Relaxed structures: amorphous Zn52Ge30Si18 oxide

A learned potential made each cell by melting and quenching, and DFT then relaxed it at 0 K.

A cell of the glass, with its volume free (Ge12O59Si7Zn21), relaxed in r2SCAN+rVV10:
99
Lattice="10.6055 0 0 0 10.6055 0 0 0 10.6055" pbc="T T T"
Ge 4.285 4.704 0.041
Zn 1.151 4.133 0.113
O 4.766 6.376 0.402
O 3.973 9.187 0.483
O 1.01 0.142 0.59
Zn 6.704 6.251 0.748
O 5.604 3.764 0.761
O 2.919 4.085 0.884
Ge 9.16 8.161 0.934
Zn 2.949 0.17 1.045
O 6.347 0.363 1.116
Zn 8.203 0.878 1.149
O 0.238 2.965 1.233
O 7.955 2.936 1.431
O 1.825 6.98 1.457
Ge 0.452 1.311 1.736
Zn 3.671 7.631 1.664
O 8.845 9.657 1.678
O 4.2 1.427 2.01
O 9.43 7.011 2.263
Si 5.522 0.645 2.491
O 7.169 5.598 2.529
Zn 3.263 3.044 2.608
O 9.577 1.257 2.68
Zn 9.526 3.354 2.728
O 1.844 1.381 2.848
Zn 6.787 3.631 2.982
Zn 1.119 5.939 3.047
O 5.028 9.865 3.191
O 6.458 1.477 3.517
Ge 8.108 6.81 3.453
O 4.487 7.339 3.459
O 7.019 8.191 3.483
O 2.591 4.642 3.608
Zn 9.184 10.095 3.558
O 10.407 4.611 3.885
O 5.198 3.875 4.049
Si 5.497 8.537 3.956
O 0.646 10.006 4.08
Zn 4.162 5.591 4.224
O 1.413 7.368 4.264
O 8.18 2.984 4.498
Ge 1.889 0.801 4.564
O 3.4 2.086 4.667
O 9.433 8.258 4.654
Si 0.451 8.496 4.765
Zn 1.371 3.772 4.873
O 8.08 5.972 5.018
O 8.051 10.489 5.071
Ge 7.449 1.516 5.202
Si 4.697 2.843 5.235
O 0.794 1.925 5.353
O 2.923 10.265 5.437
Zn 9.132 4.314 5.501
O 5.464 8.813 5.574
O 5.912 2.006 6.01
O 5.606 6.336 6.066
Si 7.219 6.158 6.421
O 0.698 8.791 6.4
Zn 8.711 9.072 6.373
O 4.469 3.93 6.462
O 2.069 4.845 6.54
O 3.332 7.603 6.524
Ge 2.403 9.081 6.624
Si 4.948 7.722 6.681
O 8.34 1.633 7.007
Zn 10.361 1.808 7.017
O 10.197 3.75 6.969
O 7.487 4.766 7.142
O 7.713 7.507 7.148
O 3.051 2.103 7.434
Zn 6.168 3.482 7.618
Ge 0.635 4.992 7.632
Ge 3.13 3.857 7.703
O 10.243 6.359 7.849
O 5.27 7.94 8.247
O 2.904 9.771 8.171
O 8.871 9.798 8.181
O 0.771 0.846 8.375
Ge 7.897 0.785 8.557
Ge 2.512 0.888 8.562
O 1.632 4.069 8.831
Zn 7.159 8.571 8.761
O 6.423 10.416 8.765
O 4.379 4.399 8.895
O 6.831 2.42 9.14
Zn 9.059 5.973 9.277
O 2.172 7.087 9.411
Zn 3.753 8.127 9.458
Zn 10.383 10.252 9.582
O 3.49 1.147 9.968
O 8.96 1.053 9.963
O 7.613 5.027 10.039
Zn 5.182 0.131 10.178
O 7.904 7.599 10.406
O 0.071 5.746 10.543
O 10.603 8.311 10.495
Ge 7.155 3.431 10.553
Si 1.103 7.023 10.591

A cell of the glass, with its volume free (Ge12O59Si7Zn21), relaxed in r2SCAN+rVV10:
99
Lattice="10.6791 0 0 0 10.6791 0 0 0 10.6791" pbc="T T T"
Zn 3.677 0.287 0.037
Zn 7.863 9.836 0.03
O 9.638 0.054 0.239
O 7.654 1.955 0.186
Zn 9.486 2.347 0.346
Zn 1.355 5.085 0.313
O 5.369 7.61 0.389
O 2.914 3.749 0.453
Si 4.399 6.23 0.482
O 5.34 3.059 0.741
O 2.851 6.637 0.673
Zn 1.622 2.178 0.787
O 10.435 8.14 1.133
Si 6.759 2.659 1.356
O 4.061 9.613 1.414
Zn 1.68 7.873 1.585
Si 5.382 8.678 1.67
O 6.771 9.489 1.671
O 1.402 9.998 1.672
O 3.139 1.254 1.784
O 5.086 5.497 1.784
Ge 10.414 10.551 1.843
O 7.777 6.741 1.912
O 10.661 1.663 2.05
O 7.544 3.96 1.963
Zn 3.771 3.116 2.13
O 0.706 5.855 2.174
Ge 6.738 5.481 2.396
Zn 9.58 6.902 2.409
O 6.614 1.609 2.623
Ge 2.902 10.371 2.727
O 5.074 7.899 3.062
Zn 7.472 10.509 3.126
O 9.376 10.041 3.16
O 2.038 3.582 3.344
O 2.508 8.555 3.31
O 5.035 3.408 3.521
Ge 1.654 5.27 3.517
O 3.234 6.099 3.714
Zn 0.725 2.212 3.789
Si 3.734 7.701 4.005
O 4.211 10.415 4.051
O 2.051 0.736 4.154
O 6.482 5.516 4.196
Ge 5.974 2.118 4.341
O 9.868 7.306 4.294
Zn 4.462 4.782 4.659
O 6.818 0.552 4.79
Zn 9.58 9.094 4.956
Si 3.448 0.723 5.104
O 8.971 4.984 5.106
O 0.883 5.466 5.066
O 7.189 3.121 5.196
Si 7.39 4.731 5.322
O 10.435 1.563 5.356
Si 10.098 6.133 5.388
O 4.524 1.865 5.462
O 3.979 7.899 5.537
O 8.042 9.153 6.04
O 0.517 9.39 6.095
Ge 0.72 0.419 6.325
O 3.861 4.993 6.394
Ge 7.042 10.486 6.397
O 2.549 0.624 6.526
O 6.818 5.269 6.74
Zn 9.164 2.115 6.816
O 10.117 6.628 6.92
O 5.385 10.224 6.968
Zn 4.297 6.867 7.085
O 0.853 4.087 7.415
Ge 2.449 4.85 7.445
Zn 0.964 7.847 7.409
O 7.681 1.043 7.474
O 0.073 1.051 7.859
O 8.802 3.648 7.884
O 2.388 6.571 7.851
Zn 3.24 0.937 8.282
Ge 7.247 4.423 8.26
Zn 10.034 5.133 8.319
O 5.57 7.691 8.277
O 3.052 3.55 8.537
Ge 5.196 9.379 8.525
O 5.966 3.334 8.692
Zn 1.079 2.674 8.781
O 3.581 9.753 9.033
Zn 6.522 1.46 9.074
O 0.449 8.698 9.09
O 4.481 1.65 9.55
O 7.809 5.493 9.474
Zn 0.383 10.541 9.454
Zn 6.884 7.109 9.58
O 6.343 10.208 9.586
O 1.845 1.05 9.82
Ge 4.374 3.502 9.845
O 4.691 5.334 9.846
O 8.45 8.202 9.847
O 0.001 6.062 9.892
Ge 10.098 7.699 10.118
O 0.266 3.341 10.457

A cell of the glass, with its volume free (Ge12O61Si8Zn21), relaxed in r2SCAN+rVV10:
102
Lattice="10.9282 0 0 0 10.9282 0 0 0 10.9282" pbc="T T T"
O 2.934 5.261 0.069
O 4.848 9.232 0.061
Zn 8.269 9.985 0.078
Si 4.218 7.714 0.206
O 7.912 8.033 0.229
O 4.701 0.994 0.27
O 10.857 0.963 0.43
O 9.464 3.468 0.392
Ge 9.829 7.573 0.488
O 0.672 7.082 0.711
O 7.519 5.283 0.848
O 2.357 10.53 0.971
Ge 4.091 10.528 1.086
O 4.811 3.461 1.214
Zn 2.902 3.809 1.258
Zn 8.106 2.016 1.358
O 7.684 0.169 1.6
O 3.705 7.606 1.719
O 1.432 2.901 1.784
Zn 1.27 0.989 1.908
Zn 7.299 7.135 1.873
Zn 6.154 4.531 2.053
O 9.326 7.364 2.229
O 4.912 10.299 2.588
O 7.326 3.183 2.733
O 10.791 9.359 2.909
O 7.331 8.911 2.994
Ge 6.647 10.59 3.007
Zn 0.24 3.535 3.056
O 9.675 2.238 3.194
O 6.304 6.096 3.165
Si 3.138 7.562 3.235
O 2.343 6.119 3.332
Ge 9.138 8.829 3.4
O 2.321 8.896 3.554
O 9.439 4.706 3.657
O 1.196 0.485 3.798
Si 8.523 3.278 3.775
Si 1.025 9.753 4.016
O 6.507 0.799 4.249
O 4.364 7.499 4.279
Zn 9.992 0.825 4.532
O 8.926 10.231 4.531
O 1.443 3.683 4.618
Si 5.507 6.383 4.552
Ge 1.755 5.403 4.845
O 9.049 7.693 4.849
Ge 9.536 5.997 4.934
O 4.935 4.946 5.035
O 0.303 6.293 5.173
O 8.114 2.905 5.274
Zn 1.622 1.809 5.421
O 0.621 9.534 5.539
Zn 6.365 2.005 5.695
O 6.441 7 5.71
O 10.682 1.723 6.119
Zn 9.782 9.186 6.079
O 8.722 5.247 6.233
O 2.77 5.752 6.203
Zn 9.566 3.276 6.525
O 2.599 0.772 6.642
O 4.896 2.915 6.615
Ge 4.118 4.527 6.614
O 6.946 9.651 6.611
Ge 6.715 7.977 7.088
O 2.864 8.968 7.3
O 7.276 1.43 7.443
O 2.611 3.564 7.544
O 9.43 10.207 7.641
O 10.598 4.364 7.713
Zn 3.545 7.323 7.744
Si 2.619 10.475 7.732
Zn 10.781 0.686 7.765
Ge 7.77 10.707 7.775
O 4.577 5.631 7.94
Zn 3.877 1.969 7.994
Zn 9.096 5.712 8.077
O 8.004 7.343 8.121
O 5.47 8.126 8.347
Ge 1.247 4.265 8.406
O 3.898 0.126 8.645
O 1.271 10.694 8.695
O 1.431 5.987 8.821
O 9.658 1.865 9.006
Zn 7.711 2.525 8.968
Zn 5.301 9.944 9.136
O 8.03 4.438 9.228
O 7.185 10.399 9.412
O 4.648 3.075 9.568
Zn 6.87 7.305 9.741
Zn 4.526 5.01 9.764
O 1.125 3.259 9.878
O 2.956 7.753 10.088
Ge 10.609 2.388 10.392
O 9.604 6.062 10.37
Ge 1.771 6.461 10.478
Zn 0.83 10.225 10.531
Si 8.601 4.793 10.721
O 5.325 6.603 10.739
O 6.903 2.395 10.761
O 10.132 9.21 10.792
Si 5.292 2.456 10.919

A cell of the glass, with its volume free (Ge12O59Si7Zn21), relaxed in r2SCAN+rVV10:
99
Lattice="10.7548 0 0 0 10.7548 0 0 0 10.7548" pbc="T T T"
Si 3.195 3.71 0.005
O 5.802 7.215 0.114
Si 3.558 9.052 0.157
O 2.577 10.34 0.316
Zn 7.419 6.116 0.419
O 2.88 7.649 0.505
O 3.891 2.554 0.906
O 2.969 5.05 0.898
Ge 0.688 2.381 1.017
Zn 1.389 6.308 1.019
O 7.844 4.443 1.051
Zn 4.349 6.375 1.128
Ge 6.551 8.623 1.138
O 9.119 10.672 1.219
O 7.398 1.974 1.342
O 0.548 9.016 1.282
O 4.739 9.335 1.269
O 8.01 7.662 1.47
O 0.197 3.801 1.797
Zn 9.459 8.831 1.762
Ge 1.661 10.236 1.812
Si 7.288 3.373 2.115
O 1.265 1.169 2.167
Si 4.502 2.552 2.404
O 5.697 3.649 2.438
Zn 7.815 0.583 2.565
O 5.294 7.023 2.683
O 6.626 9.672 2.685
O 5.029 1.066 2.754
O 1.026 6.561 2.935
Ge 4.839 10.101 2.924
O 2.865 9.848 3.062
O 8.127 3.243 3.497
O 3.484 3.013 3.568
Zn 0.013 3.864 3.666
O 9.583 8.373 3.672
O 9.38 5.361 3.893
Ge 10.366 6.854 3.921
Zn 2.434 6.275 4.302
Ge 5.721 6.57 4.293
O 8.34 0.334 4.437
Zn 2.102 1.943 4.478
O 0.01 2.129 4.538
O 6.504 4.997 4.604
O 4.692 9.687 4.628
Zn 8.149 9.102 4.805
Ge 8.152 4.433 4.92
O 1.367 4.675 4.866
O 4.194 5.956 5.046
O 6.615 7.843 5.087
Ge 2.96 9.586 5.14
Zn 4.485 3.857 5.172
O 2.174 8.025 5.213
O 1.924 0.22 5.348
Ge 9.295 1.55 5.351
O 10.698 6.806 5.667
O 8.487 3.036 5.981
O 3.017 2.882 6.116
O 8.357 5.662 6.426
Ge 1.791 4.072 6.475
Zn 5.69 8.815 6.535
O 8.868 8.363 6.615
Si 9.428 6.87 6.703
O 9.816 0.614 6.76
O 3.752 9.409 6.826
Zn 0.973 0.999 6.963
O 5.285 4.189 6.977
Zn 1.508 7.314 6.98
Zn 4.222 5.905 7.248
O 0.598 3.048 7.253
O 2.337 5.551 7.321
O 5.662 7.02 7.734
Zn 8.778 9.996 7.732
O 6.826 9.768 7.776
Zn 6.99 5.546 7.934
O 10.325 6.518 8.03
Ge 2.868 9.835 8.29
O 2.101 0.592 8.417
Ge 5.285 3.225 8.474
O 1.628 8.548 8.462
O 5.141 1.537 8.577
Zn 0.254 3.04 9.065
O 6.735 4.004 9.124
Zn 6.311 8.255 9.103
Zn 6.432 0.344 9.214
O 3.962 4.044 9.391
O 8.193 6.486 9.396
O 4.163 9.273 9.42
Si 9.738 5.961 9.475
O 9.783 9.929 9.478
O 8.172 1.26 9.594
O 9.732 4.348 9.617
Zn 0.399 8.631 9.985
Zn 8.09 3.155 10.207
Si 9.267 0.4 10.434
O 1.726 3.049 10.44
O 10.458 1.612 10.507
O 6.907 9.604 10.465
O 10.689 6.737 10.555

A cell of the glass, with its volume free (Ge12O58Si7Zn20), relaxed in r2SCAN+rVV10:
97
Lattice="10.8414 0 0 0 10.8414 0 0 0 10.8414" pbc="T T T"
Zn 0.713 4.563 0.163
O 0.378 6.555 0.342
O 3.939 10.821 0.34
Ge 7.55 8.627 0.419
O 8.015 10.316 0.601
O 6.175 1.328 0.712
O 8.78 1.973 0.804
Zn 4.606 6.809 1.135
O 8.493 4.702 1.156
O 3.214 8.265 1.168
Si 7.663 0.909 1.262
O 8.711 7.671 1.288
O 6.119 8.168 1.299
O 0.245 9.299 1.327
O 5.606 5.144 1.359
Ge 10.442 7.642 1.414
O 1.509 3.959 1.79
Zn 3.601 4.141 1.876
Zn 3.402 0.842 1.993
Ge 7.104 4.89 2.219
O 1.501 0.809 2.457
O 4.246 2.485 2.463
O 3.341 5.891 2.454
Zn 1.459 5.786 2.679
Ge 3.442 8.732 2.842
Ge 0.663 10.161 2.802
O 7.806 0.719 2.874
Zn 0.838 2.631 3.016
O 10.759 6.889 2.969
O 6.951 3.366 3.134
O 4.122 10.313 3.122
Zn 6.535 7.818 3.241
O 7.536 6.129 3.432
O 9.901 2.299 3.623
O 1.784 8.975 3.617
Ge 5.417 2.777 3.758
O 4.558 7.753 3.77
O 10.079 10.454 3.76
Si 9.083 0.925 3.885
Zn 9.323 6.282 4.226
Zn 4.004 5.937 4.49
O 7.026 9.186 4.516
Zn 5.266 10.315 4.607
O 4.693 4.049 4.745
O 5.595 1.388 4.816
O 1.679 3.218 4.801
O 1.917 5.942 4.779
O 10.401 4.805 4.997
Zn 1.1 7.787 5.134
O 8.598 1.165 5.429
Si 1.126 4.641 5.396
Zn 9.37 3.166 5.471
O 10.065 7.576 5.497
Zn 1.388 1.839 6.22
Ge 6.829 8.843 6.236
Zn 6.902 1.197 6.324
O 4.59 6.466 6.298
Zn 4.442 3.131 6.415
O 5.13 9.334 6.35
O 0.618 0.135 6.727
O 1.993 8.594 6.654
O 3.272 1.701 6.901
O 8.41 4.202 6.941
O 7.749 7.517 6.895
O 10.576 2.646 6.962
O 1.407 4.679 7.027
Zn 3.786 8.206 7.129
O 7.448 10.263 7.135
Ge 9.523 7.622 7.172
O 6.126 2.653 7.256
Zn 9.807 0.91 7.399
Si 4.751 5.95 7.83
Ge 1.131 9.658 7.816
O 3.847 4.513 7.9
O 10.164 9.1 7.88
Ge 7.066 3.927 7.997
Zn 10.115 4.309 7.964
O 6.218 5.426 8.233
O 10.17 6.318 8.153
Si 2.289 4.309 8.36
Si 3.053 1.496 8.508
O 2.396 0.038 8.758
O 4.206 7.141 8.758
O 8.739 0.786 8.947
O 2.074 2.779 8.875
Ge 7.662 10.296 8.937
Zn 0.796 6.934 9.303
O 1.489 8.685 9.312
O 4.385 1.773 9.425
O 1.863 5.273 9.545
O 7.802 8.602 9.515
O 5.985 10.557 9.455
O 7.34 3.398 9.647
O 10.153 3.835 9.91
Si 5.161 0.721 10.406
Zn 2.789 9.429 10.447
Ge 8.677 3.463 10.745

A cell of the glass, with its volume free (Ge12O59Si7Zn21), relaxed in r2SCAN+rVV10:
99
Lattice="10.7271 0 0 0 10.7271 0 0 0 10.7271" pbc="T T T"
O 5.103 0.368 0.027
Si 5.43 1.945 0.068
O 10.39 7.472 0.131
O 0.357 10.198 0.246
O 1.614 3.432 0.274
Zn 2.34 5.077 0.72
Zn 9.059 5.971 0.706
Ge 2.581 2.057 0.759
O 4.215 2.706 0.873
O 7.565 4.549 0.883
O 6.709 1.974 1.093
O 7.251 7.055 1.105
O 9.572 2.214 1.246
O 4.096 8.959 1.335
Zn 5.793 9.86 1.298
O 2.066 6.814 1.362
Ge 8.031 3 1.555
Zn 0.049 0.576 1.833
O 1.838 1.371 2.2
O 10.213 5.451 2.246
Ge 3.397 7.625 2.164
Zn 6.533 5.439 2.38
O 7.298 9.896 2.396
Zn 8.042 8.09 2.575
O 4.468 6.24 2.654
O 2.76 4.133 2.843
Zn 0.653 6.986 2.806
O 9.907 8.249 3.152
O 8.209 3.653 3.261
O 5.431 4.057 3.488
Si 4.025 4.853 3.504
Ge 9.791 4.467 3.598
O 2.442 8.13 3.583
O 10.361 0.199 3.733
Zn 1.858 2.59 3.712
O 7.383 6.624 3.732
Ge 6.988 10.559 4.019
O 0.009 3.112 4.107
O 5.307 10.152 4.203
O 7.436 1.489 4.257
O 1.179 6.14 4.541
Ge 9.83 9.418 4.455
Zn 9.422 1.708 4.577
Zn 6.507 3.155 4.873
O 8.14 9.61 4.943
O 3.616 5.345 5.062
O 9.307 5.371 5.066
Ge 2.682 7.061 5.086
Si 7.818 6.096 5.202
O 4.342 7.838 5.24
Si 4.645 9.417 5.533
O 2.386 2.035 5.552
O 3.218 10.199 5.706
O 6.747 5.011 5.754
O 10.46 8.818 6.004
Zn 0.308 5.916 6.236
O 8.016 7.273 6.304
Si 2.73 0.774 6.543
O 9.522 1.558 6.485
Zn 2.466 3.761 6.526
Zn 5.049 5.406 6.544
O 6.11 2.346 6.676
O 2.037 7.237 6.734
O 5.605 9.58 6.784
O 0.665 4.084 6.958
Ge 9.411 8.209 7.335
O 1.517 0.147 7.423
O 4.128 3.905 7.407
Zn 6.391 7.954 7.358
Zn 7.761 1.763 7.489
Ge 10.189 2.887 7.456
Zn 1.688 8.942 7.532
O 3.848 1.308 7.607
O 8.616 3.642 7.7
Si 4.917 2.521 7.771
O 10.055 6.607 7.794
O 4.801 6.807 7.793
O 8.039 9.176 7.867
Zn 8.554 5.271 8.6
O 10.556 9.025 8.695
O 10.654 2.136 8.965
O 7.311 6.645 8.956
Ge 3.622 6.958 9.079
O 2.948 8.599 9.11
Zn 0.89 0.524 9.239
O 7.501 0.895 9.154
O 5.473 2.615 9.303
O 2.354 5.798 9.416
Zn 0.51 6.293 9.443
Ge 7.552 9.954 9.382
O 6.157 8.949 9.943
O 9.916 4.962 9.995
O 2.528 0.874 10.208
Ge 6.386 7.196 10.307
Si 10.211 8.986 10.343
Zn 3.565 9.961 10.288
Zn 10.465 3.233 10.543
O 4.725 6.641 10.499
O 8.657 9.392 10.618
